Relaxed structures from a DFT study of the Σ19 (331)[1-10] symmetric tilt grain boundary in fcc Ir

They can include metastable forms and reference structures, such as a clean host or a free molecule. Learned potentials proposed many of the starting structures, and made any amorphous part.

One form of the boundary (Ir28), relaxed in r2SCAN:
{"group": "Cmc2_1", "cell": {"a": 2.719, "b": 11.851, "c": 25.35}, "sites": [["Ir", "4a", 0, 0.02, 0.8441], ["Ir", "4a", 0, 0.0734, 0.9482], ["Ir", "4a", 0, 0.1248, 0.0519], ["Ir", "4a", 0, 0.138, 0.6896], ["Ir", "4a", 0, 0.1756, 0.1583], ["Ir", "4a", 0, 0.1913, 0.5875], ["Ir", "4a", 0, 0.2428, 0.4832], ["Ir", "4a", 0, 0.2942, 0.3785], ["Ir", "4a", 0, 0.3362, 0.8085], ["Ir", "4a", 0, 0.3457, 0.2773], ["Ir", "4a", 0, 0.3889, 0.9129], ["Ir", "4a", 0, 0.4403, 0.0166], ["Ir", "4a", 0, 0.4534, 0.7253], ["Ir", "4a", 0, 0.4941, 0.1207]]}

One form of the boundary (Ir60), relaxed in r2SCAN:
60
Lattice="2.7188 0 0 0 11.851 0 0 0 27.0993" pbc="T T T"
Ir 0.68 4.663 0.489
Ir 2.039 10.593 0.477
Ir 2.039 6.854 1.338
Ir 0.68 0.939 1.37
Ir 2.039 3.117 2.28
Ir 0.68 9.014 2.265
Ir 2.039 11.172 3.039
Ir 0.68 5.308 3.085
Ir 2.039 7.564 4
Ir 2.039 1.639 4.351
Ir 2.039 5.247 5.312
Ir 0.68 11.234 5.266
Ir 0.68 3.088 6.087
Ir 2.039 9.042 6.072
Ir 2.039 0.929 7.014
Ir 0.68 6.865 6.982
Ir 2.039 4.668 7.875
Ir 0.68 10.589 7.863
Ir 2.039 8.425 8.73
Ir 0.68 2.49 8.752
Ir 0.68 6.234 9.619
Ir 2.039 0.294 9.654
Ir 2.039 4.052 10.536
Ir 0.68 9.977 10.526
Ir 0.68 1.874 11.365
Ir 2.039 7.799 11.375
Ir 0.68 5.632 12.248
Ir 2.039 11.543 12.282
Ir 2.039 3.436 13.149
Ir 0.68 9.351 13.172
Ir 0.68 1.258 14.027
Ir 2.039 7.188 14.039
Ir 0.68 4.997 14.888
Ir 2.039 10.912 14.919
Ir 2.039 2.837 15.815
Ir 0.68 8.734 15.829
Ir 0.68 0.679 16.589
Ir 2.039 6.543 16.635
Ir 0.68 4.287 17.55
Ir 0.68 10.212 17.901
Ir 2.039 0.617 18.816
Ir 0.68 6.604 18.862
Ir 0.68 2.809 19.622
Ir 2.039 8.763 19.636
Ir 2.039 4.986 20.532
Ir 0.68 10.922 20.563
Ir 2.039 1.262 21.412
Ir 0.68 7.183 21.425
Ir 0.68 3.426 22.279
Ir 2.039 9.361 22.302
Ir 2.039 5.617 23.169
Ir 0.68 11.557 23.203
Ir 2.039 1.874 24.076
Ir 0.68 7.799 24.086
Ir 0.68 4.052 24.925
Ir 2.039 9.978 24.915
Ir 0.68 0.308 25.832
Ir 2.039 6.219 25.797
Ir 2.039 2.5 26.721
Ir 0.68 8.415 26.699

One form of the boundary (Ir28), relaxed in r2SCAN:
{"group": "Cmcm", "cell": {"a": 2.719, "b": 11.851, "c": 25.456}, "sites": [["Ir", "4a", 0, 0, 0], ["Ir", "4c", 0, 0.2094, 0.75], ["Ir", "8f", 0, 0.0504, 0.1032], ["Ir", "8f", 0, 0.1075, 0.2027], ["Ir", "8f", 0, 0.2618, 0.6381], ["Ir", "8f", 0, 0.3166, 0.5342], ["Ir", "8f", 0, 0.3683, 0.0694], ["Ir", "8f", 0, 0.4203, 0.1759]]}

The cleaved cell (Ir28), relaxed in r2SCAN:
28
Lattice="2.7188 0 0 1.3594 5.9255 0 0 0 38.3501" pbc="T T F"
Ir 2.714 4.064 7.248
Ir 1.355 1.961 8.045
Ir 1.355 5.726 8.793
Ir 2.714 3.497 9.777
Ir 1.355 1.283 10.64
Ir 1.355 5.051 11.509
Ir 2.714 2.88 12.378
Ir 1.355 0.718 13.257
Ir 1.355 4.438 14.144
Ir 2.714 2.264 15.055
Ir 1.355 0.069 15.884
Ir 1.355 3.842 16.835
Ir 2.714 1.63 17.644
Ir 2.714 5.364 18.546
Ir 1.355 1.835 19.864
Ir 2.714 3.993 20.651
Ir 2.714 0.25 21.574
Ir 1.355 2.456 22.445
Ir 2.714 4.619 23.302
Ir 2.714 0.881 24.201
Ir 1.355 3.069 25.09
Ir 2.714 5.241 25.964
Ir 2.714 1.487 26.847
Ir 1.355 3.646 27.71
Ir 2.714 5.861 28.567
Ir 2.714 2.168 29.565
Ir 1.355 4.329 30.304
Ir 1.355 0.502 31.102

The cleaved cell (Ir28), relaxed in r2SCAN:
28
Lattice="2.7188 0 0 1.3594 5.9255 0 0 0 38.3501" pbc="T T F"
Ir 2.714 4.463 7.247
Ir 1.355 2.367 8.04
Ir 2.714 0.203 8.782
Ir 2.714 3.889 9.782
Ir 1.355 1.678 10.642
Ir 1.355 5.448 11.497
Ir 2.714 3.28 12.381
Ir 1.355 1.099 13.271
Ir 1.355 4.829 14.159
Ir 2.714 2.645 15.044
Ir 1.355 0.474 15.9
Ir 1.355 4.205 16.797
Ir 2.714 2.029 17.702
Ir 2.714 5.76 18.543
Ir 1.355 3.605 19.5
Ir 2.714 1.398 20.287
Ir 2.714 5.135 21.192
Ir 1.355 1.589 22.516
Ir 2.714 3.748 23.298
Ir 2.714 0.009 24.232
Ir 1.355 2.215 25.09
Ir 2.714 4.377 25.964
Ir 2.714 0.624 26.851
Ir 1.355 2.777 27.721
Ir 2.714 4.98 28.566
Ir 2.714 1.285 29.555
Ir 1.355 3.455 30.313
Ir 2.714 5.556 31.104
